Relaxed structures: Ni2Al3 with Ga on 2 of 12 Al sites

The cell and atoms relaxed within their starting symmetry. The learned potential PET-MAD chose the sites of any additives.

The crystal (Al5GaNi4), relaxed in r2SCAN:
{"group": "Cm", "cell": {"a": 11.932, "b": 4.007, "c": 6.938, "beta": 125.54}, "sites": [["Al", "2a", 0.0002, 0, 0.0001], ["Al", "2a", 0.0013, 0.5, 0.5015], ["Al", "2a", 0.176, 0, 0.5094], ["Al", "2a", 0.323, 0, 0.9904], ["Al", "2a", 0.3235, 0.5, 0.4895], ["Ga", "2a", 0.1775, 0.5, 0.0106], ["Ni", "2a", 0.072, 0, 0.7378], ["Ni", "2a", 0.0722, 0.5, 0.2397], ["Ni", "2a", 0.4268, 0, 0.7604], ["Ni", "2a", 0.4275, 0.5, 0.2607]]}
